Relaxed structures: Au(001) on LiNbO3(11−20) (lithium niobate structure)

The metal film is strained to fit the substrate, and the learned potential PET-MAD placed it. DFT then relaxed the substrate's upper half and the film's two nearest planes, with the rest of the film rigid.

The strained film alone (36 Au atoms), relaxed in r2SCAN+rVV10:
36
Lattice="-6.9799 5.4546 0 -8.0101 -5.4546 0 0 0 28.6958" pbc="T T F"
Au -6.845 -4.348 17.179
Au -9.193 -2.568 17.186
Au -4.997 -1.983 17.184
Au -11.51 -0.736 17.181
Au -7.313 -0.156 17.176
Au -3.072 0.472 17.189
Au -9.65 1.646 17.176
Au -5.411 2.299 17.194
Au -7.731 4.093 17.184
Au -8.969 -4.69 19.043
Au -11.308 -2.866 19.047
Au -2.869 -1.661 19.036
Au -13.631 -1.04 19.041
Au -5.19 0.156 19.037
Au -7.523 1.974 19.044
Au -7.09 -2.258 19.062
Au -9.409 -0.448 19.056
Au -11.736 1.371 19.063
Au -6.868 -4.384 20.946
Au -9.195 -2.566 20.946
Au -4.974 -1.96 20.946
Au -11.522 -0.748 20.946
Au -7.301 -0.142 20.946
Au -3.079 0.464 20.946
Au -9.627 1.676 20.946
Au -5.406 2.282 20.946
Au -7.733 4.101 20.946
Au -8.979 -4.687 22.996
Au -11.306 -2.869 22.996
Au -7.084 -2.263 22.996
Au -2.863 -1.657 22.996
Au -13.632 -1.051 22.996
Au -9.411 -0.445 22.996
Au -5.19 0.161 22.996
Au -11.738 1.373 22.996
Au -7.517 1.979 22.996

The substrate's slab alone (16 Li, 16 Nb and 48 O atoms), relaxed in r2SCAN+rVV10:
80
Lattice="-6.9799 5.4546 0 -8.0101 -5.4546 0 0 0 28.6958" pbc="T T F"
O -12.128 1.416 5.5
O -4.633 1.416 5.5
O -9.131 -0.36 5.59
O -1.636 -0.36 5.59
O -7.332 -2.372 5.725
O -6.816 3.083 5.725
Li -7.872 -4.988 6.167
Li -10.997 0.106 6.216
Li -3.502 0.106 6.216
Li -7.357 0.466 6.167
Nb -5.532 -2.584 6.416
Nb -5.017 2.871 6.416
O -11.084 -1.994 6.51
O -3.589 -1.994 6.51
Nb -9.098 -1.905 6.497
Nb -8.583 3.549 6.497
O -13.32 -0.501 7.259
O -5.825 -0.501 7.259
O -8.891 -3.874 7.388
O -8.376 1.581 7.388
O -5.934 -3.222 8.112
O -8.597 -1.205 8.132
O -5.419 2.232 8.112
O -8.082 4.25 8.132
O -10.86 0.577 8.302
O -3.365 0.577 8.302
Nb -12.874 0.254 8.887
Nb -5.379 0.254 8.887
Nb -9.072 0.672 8.903
Nb -1.577 0.672 8.903
Li -7.661 -2.682 9.07
Li -7.146 2.773 9.07
Li -4.112 -2.791 9.195
Li -3.597 2.664 9.195
O -7.602 -4.854 9.646
O -7.087 0.601 9.646
O -9.742 -3.182 9.889
O -9.227 2.273 9.889
O -12.328 -1.161 9.973
O -4.833 -1.161 9.973
O -9.523 -0.451 10.607
O -2.028 -0.451 10.607
O -12.094 1.546 10.588
O -4.599 1.546 10.588
O -7.318 -2.108 10.934
O -6.803 3.346 10.934
Li -11.361 -0.075 11.334
Li -3.866 -0.075 11.334
Li -14.862 0.057 11.469
Li -7.367 0.057 11.469
Nb -9.32 -2.042 11.612
Nb -8.805 3.413 11.612
Nb -5.61 -2.478 11.676
Nb -5.095 2.976 11.676
O -11.109 -2.153 12.232
O -3.614 -2.153 12.232
O -8.85 -3.921 12.388
O -13.142 -0.487 12.44
O -5.647 -0.487 12.44
O -8.335 1.534 12.388
O -8.651 -1.119 13.12
O -8.136 4.336 13.12
O -6.08 -3.216 13.31
O -5.565 2.238 13.31
O -10.807 0.769 14.044
Nb -8.829 0.846 14.03
O -3.313 0.769 14.044
Nb -1.334 0.846 14.03
Nb -12.757 0.163 14.135
Nb -5.262 0.163 14.135
Li -11.216 -2.595 14.345
Li -10.701 2.86 14.345
Li -7.609 -2.171 14.377
Li -7.094 3.284 14.377
O -7.598 -5.157 14.804
O -7.083 0.298 14.804
O -9.334 -3.063 14.941
O -8.819 2.392 14.941
O -12.337 -1.279 15.057
O -4.842 -1.279 15.057

The strained film alone (36 Au atoms), relaxed in r2SCAN+rVV10:
36
Lattice="-6.9799 5.4546 0 -8.0101 -5.4546 0 0 0 28.6958" pbc="T T F"
Au -6.97 -4.359 17.576
Au -9.297 -2.541 17.576
Au -5.076 -1.935 17.577
Au -11.624 -0.723 17.577
Au -7.403 -0.117 17.577
Au -3.181 0.489 17.576
Au -9.729 1.701 17.577
Au -5.506 2.308 17.576
Au -7.835 4.125 17.576
Au -7.184 -2.236 19.442
Au -2.963 -1.63 19.442
Au -9.511 -0.418 19.442
Au -5.29 0.188 19.442
Au -1.068 0.794 19.442
Au -11.837 1.4 19.442
Au -7.616 2.006 19.442
Au -3.395 2.612 19.443
Au -5.722 4.431 19.442
Au -6.963 -4.353 21.331
Au -9.29 -2.535 21.331
Au -5.068 -1.928 21.331
Au -11.616 -0.716 21.331
Au -7.395 -0.11 21.331
Au -3.174 0.496 21.331
Au -9.722 1.708 21.331
Au -5.501 2.314 21.331
Au -7.827 4.132 21.331
Au -7.179 -2.231 23.381
Au -2.958 -1.625 23.381
Au -9.506 -0.413 23.381
Au -5.284 0.193 23.381
Au -1.063 0.799 23.381
Au -11.832 1.405 23.381
Au -7.611 2.011 23.381
Au -3.39 2.617 23.381
Au -5.717 4.435 23.381
